Relaxed structures: Fm-3m Ca(111) on R-3m Ba3Nb2O8(0001)

7 cells of Ca(111) on 3 of Ba3Nb2O8(0001), with [12-3] along [10-10]; the film is strained by +0.1% and +0.1% in the plane and +0.0% along its normal. The learned potential PET-MAD placed the film on the substrate, for up to three pairs of terminations. DFT then relaxed up to 6 Å on each side of the interface, with the rest of the substrate held and the rest of the film rigid, and the same atoms of each slab alone.

The interface (Ba27Ca28Nb18O72), relaxed in r2SCAN+rVV10:
145
Lattice="0 10.4028 0 -9.0091 -5.2014 0 0 0 46.08" pbc="T T F"
Ba -6.009 -0.001 6.892
Ba -0.003 -0.001 6.892
Ba -3.006 5.2 6.892
O -7.261 -2.261 7.494
O -3.414 0.047 7.47
O -7.341 2.223 7.484
O -1.335 2.223 7.484
O -4.258 2.94 7.494
O -6.417 5.249 7.47
O -0.411 5.249 7.47
O -4.338 7.424 7.484
O -1.255 8.142 7.494
Nb -3.003 1.732 8.104
Nb -6.006 6.933 8.104
Nb 0 6.933 8.104
O -5.997 -0.011 9.327
O -9.001 5.19 9.327
O -2.994 5.19 9.327
Ba -3.01 -1.724 9.543
Ba -6.013 3.478 9.543
Ba -0.007 3.478 9.543
O -9.002 1.703 9.95
O -2.996 1.703 9.95
O -5.999 6.904 9.95
Nb -6.006 0 11.173
Nb 0 0 11.173
Nb -3.003 5.202 11.173
O -7.514 -0.871 11.787
O -4.498 -0.871 11.787
O -1.508 -0.871 11.787
O -6.006 1.741 11.787
O 0 1.741 11.787
O -7.501 4.331 11.787
O -4.511 4.331 11.787
O -1.495 4.331 11.787
O -3.003 6.943 11.787
Ba -6.006 -3.468 12.484
Ba -3.003 1.734 12.484
Ba 0 6.935 12.484
Ba -3.003 -1.734 13.879
Ba -6.006 3.468 13.879
Ba 0 3.468 13.879
O -7.501 -4.331 14.575
O -6.006 -1.741 14.575
O -7.514 0.871 14.575
O -4.498 0.871 14.575
O -1.508 0.871 14.575
O -3.003 3.46 14.575
O -4.511 6.072 14.575
O -1.495 6.072 14.575
O 0 8.662 14.575
Nb -6.006 0 15.2
Nb 0 0 15.2
Nb -3.003 5.201 15.2
O -3.003 -1.734 16.439
O -6.006 3.468 16.439
O 0 3.468 16.439
Ba -6.006 -3.468 16.739
Ba -3.003 1.734 16.739
Ba 0 6.935 16.739
O -6.006 0 17.04
O 0 0 17.04
O -3.003 5.201 17.04
Nb -3.003 -1.734 18.279
Nb -6.006 3.468 18.279
Nb 0 3.468 18.279
O -7.501 -2.604 18.904
O -4.511 -2.604 18.904
O -3.003 0.007 18.904
O -7.514 2.597 18.904
O -4.498 2.597 18.904
O -1.508 2.597 18.904
O -6.006 5.209 18.904
O 0 5.209 18.904
O -1.495 7.798 18.904
Ba -6.006 0 19.6
Ba 0 0 19.6
Ba -3.003 5.201 19.6
Ba -6.006 -3.468 20.995
Ba -3.003 1.734 20.995
Ba 0 6.935 20.995
O -7.501 -0.863 21.692
O -4.511 -0.863 21.692
O -1.495 -0.863 21.692
O -6.006 1.726 21.692
O 0 1.726 21.692
O -7.514 4.338 21.692
O -4.498 4.338 21.692
O -1.508 4.338 21.692
O -3.003 6.928 21.692
Nb -8.998 -1.727 22.323
Nb -3.015 -1.728 22.324
Nb -6.005 3.454 22.324
Ba -9.008 -5.198 23.738
O -6.566 -3.124 23.669
O -3.022 1.078 23.668
O -8.418 2.061 23.662
Ba -5.997 -0.007 23.785
Ba -3.012 5.193 23.785
O -5.77 3.42 24.136
O -0.065 3.685 24.136
O -3.176 8.509 24.136
Nb -8.933 2.037 25.447
Nb -6.303 -3.556 25.457
Nb -2.781 1.519 25.458
O -1.393 6.149 25.648
O -2.984 3.335 25.671
O -4.627 6.116 25.668
O -1.022 1.291 25.975
O -7.381 5.437 25.97
O -0.61 8.874 25.961
O -6.475 -2.1 26.616
O -3.957 0.646 26.619
O -7.588 1.462 26.612
Ba -5.421 3.635 26.63
Ba -0.446 3.892 26.628
Ba -3.144 8.071 26.629
Ca -0.002 10.396 27.627
Ca -6.432 -2.278 28.994
Ca -3.819 0.774 28.997
Ca -7.778 1.506 28.987
Ca -1.374 3.635 30.194
Ca -5.205 4.603 30.19
Ca -2.435 7.43 30.185
Ca -6.011 0.006 32.392
Ca -8.398 -3.06 32.885
Ca -2.161 -0.533 32.891
Ca -7.469 3.611 32.887
Ca -3.523 2.993 33.08
Ca -0.839 5.872 33.086
Ca -4.651 6.758 33.077
Ca -4.28 -1.489 36.111
Ca -8.141 -0.746 36.111
Ca -1.706 1.483 36.111
Ca -5.567 2.226 36.111
Ca -2.993 5.198 36.111
Ca -6.854 5.941 36.111
Ca -0.419 8.171 36.111
Ca -9.002 -5.196 39.252
Ca -6.428 -2.224 39.252
Ca -3.854 0.748 39.252
Ca -7.715 1.491 39.252
Ca -1.28 3.72 39.252
Ca -5.141 4.463 39.252
Ca -2.567 7.436 39.252

The strained slab of Fm-3m Ca(111) alone (Ca28), relaxed in r2SCAN+rVV10:
28
Lattice="0 10.4028 0 -9.0091 -5.2014 0 0 0 23.04" pbc="T T F"
Ca -6.446 -2.227 6.793
Ca -0.015 0.003 6.792
Ca -3.871 0.744 6.796
Ca -7.731 1.489 6.796
Ca -1.296 3.717 6.794
Ca -5.156 4.458 6.797
Ca -2.586 7.432 6.801
Ca -8.587 -2.962 9.917
Ca -2.151 -0.733 9.918
Ca -6.012 0.01 9.917
Ca -3.438 2.982 9.916
Ca -7.3 3.724 9.917
Ca -0.863 5.954 9.916
Ca -4.728 6.696 9.916
Ca -4.292 -1.479 13.108
Ca -8.153 -0.736 13.108
Ca -1.718 1.493 13.108
Ca -5.579 2.236 13.108
Ca -3.005 5.208 13.108
Ca -6.866 5.951 13.108
Ca -0.431 8.18 13.108
Ca -6.439 -2.215 16.248
Ca -0.004 0.015 16.248
Ca -3.865 0.758 16.248
Ca -7.726 1.501 16.248
Ca -1.291 3.73 16.248
Ca -5.152 4.473 16.248
Ca -2.578 7.445 16.248
